Relaxed crystal structures

Fe7Ge3 (C2/m), relaxed in r2SCAN:
{"group": "C2/m", "cell": {"a": 13.38, "b": 3.665, "c": 5.255, "beta": 103.31}, "sites": [["Fe", "2a", 0, 0, 0], ["Fe", "4i", 0.1992, 0, 0.6166], ["Fe", "4i", 0.4031, 0, 0.6898], ["Fe", "4i", 0.3973, 0, 0.1843], ["Ge", "2c", 0, 0, 0.5], ["Ge", "4i", 0.1944, 0, 0.1309]]}

FeGaGe (Fmmm), relaxed in r2SCAN:
{"group": "Fmmm", "cell": {"a": 8.546, "b": 8.379, "c": 4.892}, "sites": [["Fe", "8f", 0.25, 0.25, 0.25], ["Ge", "8g", 0.1584, 0, 0], ["Ga", "8h", 0, 0.323, 0]]}
